Relaxed surfaces of LiNiSn (Pnma)

Miller indices refer to the conventional cell with roughly a = 8.4 Å, b = 4.2 Å, c = 5.8 Å. A slab's termination, or an adsorbate's site, needn't be the most stable one. Unless it was free, the lattice is the bulk crystal's, which may come from another functional.

A (101) slab (12 Li, 12 Ni and 12 Sn atoms), relaxed in r2SCAN:
36
Lattice="4.1812 0 0 0 10.1741 0 0 0 27.6689" pbc="T T F"
Li 1.045 5.746 7.303
Sn 1.045 2.676 7.682
Li 3.136 10.156 7.726
Ni 3.136 7.105 8.626
Sn 1.045 8.464 8.677
Ni 3.136 2.292 9.023
Ni 1.045 0.728 9.272
Sn 3.136 4.741 9.401
Ni 1.045 6.161 9.774
Li 1.045 3.005 10.62
Sn 3.136 0.466 10.69
Li 3.136 7.244 11.112
Li 1.045 9.091 11.907
Sn 1.045 5.619 12.201
Li 3.136 3.156 12.577
Ni 3.136 0.107 13.126
Sn 1.045 1.482 13.575
Ni 3.136 5.562 13.659
Ni 1.045 3.916 14.009
Sn 3.136 7.995 14.094
Ni 1.045 9.37 14.543
Li 1.045 6.322 15.092
Sn 3.136 3.859 15.468
Li 3.136 0.387 15.762
Li 1.045 2.234 16.556
Li 3.136 6.473 17.049
Sn 1.045 9.012 16.979
Ni 3.136 3.317 17.895
Sn 1.045 4.737 18.268
Ni 3.136 8.75 18.397
Ni 1.045 7.186 18.646
Sn 3.136 1.014 18.991
Ni 1.045 2.373 19.043
Li 1.045 9.495 19.943
Sn 3.136 6.802 19.986
Li 3.136 3.731 20.366

A (102) slab (16 Li, 16 Ni and 16 Sn atoms), relaxed in r2SCAN with the first 17 atoms held:
48
Lattice="4.1812 0 0 0 17.7223 0 0 0 25.7173" pbc="T T F"
Ni 1.045 5.947 11.193
Ni 3.136 7.615 11.247
Li 3.136 1.989 11.901
Ni 3.136 12.322 12.05
Sn 3.136 9.848 12.303
Li 3.136 15.408 12.271
Sn 1.045 0.131 12.598
Sn 3.136 5.51 12.572
Li 1.045 7.955 12.898
Sn 1.045 13.515 12.866
Ni 1.045 11.041 13.12
Li 1.045 3.652 13.269
Ni 1.045 15.748 13.922
Ni 3.136 17.416 13.976
Li 3.136 11.79 14.63
Ni 3.136 4.401 14.779
Li 3.136 7.487 15
Sn 1.045 16.247 7.556
Li 1.045 1.61 7.878
Ni 1.045 13.981 8.644
Ni 3.136 15.405 8.69
Li 3.136 9.892 9.221
Ni 3.136 2.489 9.508
Li 3.136 5.615 9.526
Sn 3.136 0.009 9.576
Sn 3.136 13.104 9.671
Sn 1.045 3.751 10.001
Sn 1.045 8.132 9.954
Ni 1.045 1.229 10.362
Li 1.045 15.683 10.437
Li 1.045 11.525 10.619
Sn 3.136 1.892 15.184
Sn 3.136 15.287 15.263
Sn 1.045 10.03 15.389
Li 1.045 0.061 15.538
Sn 1.045 5.631 15.601
Ni 1.045 3.15 15.703
Li 1.045 13.343 15.896
Ni 1.045 7.891 16.641
Ni 3.136 9.524 16.723
Li 3.136 4.168 17.295
Ni 3.136 14.219 17.5
Li 3.136 17.401 17.481
Sn 3.136 7.296 17.886
Sn 3.136 11.729 17.925
Sn 1.045 15.518 17.947
Ni 1.045 13.039 18.318
Li 1.045 9.845 18.413

A (001) slab (8 Li, 8 Ni and 8 Sn atoms), relaxed in r2SCAN with the first 12 atoms held:
24
Lattice="4.1812 0 0 0 8.3779 0 0 0 26.8769" pbc="T T F"
Sn 1.045 5.831 11.132
Li 3.136 7.815 11.078
Ni 1.045 3.409 11.698
Ni 3.136 4.969 12.292
Li 1.045 0.563 12.913
Sn 3.136 2.547 12.859
Li 1.045 4.752 13.964
Sn 3.136 6.736 14.018
Ni 3.136 0.78 14.585
Ni 1.045 7.598 15.179
Sn 1.045 1.642 15.745
Li 3.136 3.626 15.799
Li 1.045 0.472 7.267
Sn 3.136 6.614 8.443
Ni 3.136 0.691 8.956
Ni 1.045 7.647 9.401
Sn 1.045 1.759 9.851
Li 3.136 3.764 9.881
Sn 1.045 5.948 17.026
Li 3.136 7.953 16.996
Ni 1.045 3.458 17.476
Ni 3.136 4.88 17.921
Sn 3.136 2.426 18.434
Li 1.045 4.661 19.61

A (112) slab (20 Li, 20 Ni and 20 Sn atoms), relaxed in r2SCAN:
60
Lattice="9.3633 0 0 -3.7343 9.4503 0 0 0 24.5416" pbc="T T F"
Sn -0.254 2.998 7.373
Ni 1.666 1.458 7.499
Sn 3.67 5.4 7.501
Li 6.667 1.028 7.6
Li -0.871 8.601 7.557
Li 6.542 4.182 7.679
Ni 5.705 6.671 7.88
Li 1.031 6.2 8.021
Ni 3.558 7.86 8.043
Sn 5.696 9.157 7.981
Sn 3.925 2.083 8.149
Ni 2.006 3.78 8.281
Sn -1.857 6.297 9.431
Ni -0.181 4.395 9.474
Sn 1.742 8.528 9.579
Ni 7.722 0.209 9.82
Li 1.021 1.939 9.869
Ni 5.432 1.58 10.026
Li 4.779 4.196 10.017
Li 4.753 7.074 10.159
Li -0.901 9.246 10.328
Sn 7.614 2.701 10.364
Sn 2.023 5.009 10.507
Ni 0.255 6.828 10.557
Ni -2.091 7.361 11.749
Sn 5.587 9.285 11.698
Sn 3.683 2.063 11.815
Li -0.981 4.957 11.943
Ni 5.863 3.208 12.139
Li 6.586 0.619 12.218
Li 2.805 7.14 12.323
Ni 3.528 4.55 12.403
Li 1.009 2.801 12.598
Sn 5.708 5.695 12.727
Ni 2.119 0.397 12.793
Sn 0.07 7.923 12.843
Ni -0.227 0.93 13.985
Sn 7.368 2.749 14.035
Sn 1.777 5.057 14.178
Li -2.805 7.962 14.213
Li 4.638 0.684 14.383
Li 4.612 3.562 14.525
Ni 3.959 6.178 14.515
Li -0.993 5.819 14.672
Ni 1.669 7.549 14.722
Sn 3.915 8.68 14.963
Sn 1.885 1.461 15.111
Ni 0.209 3.363 15.068
Ni 7.385 3.978 16.261
Sn 5.466 5.676 16.393
Li 8.36 1.558 16.52
Ni 2.099 9.349 16.498
Sn -0.039 8.052 16.561
Ni 3.685 1.087 16.662
Li 2.849 3.576 16.862
Li 2.724 6.73 16.941
Sn 5.721 2.358 17.041
Ni -1.638 6.3 17.043
Li -2.835 8.607 16.985
Sn 0.281 4.76 17.169
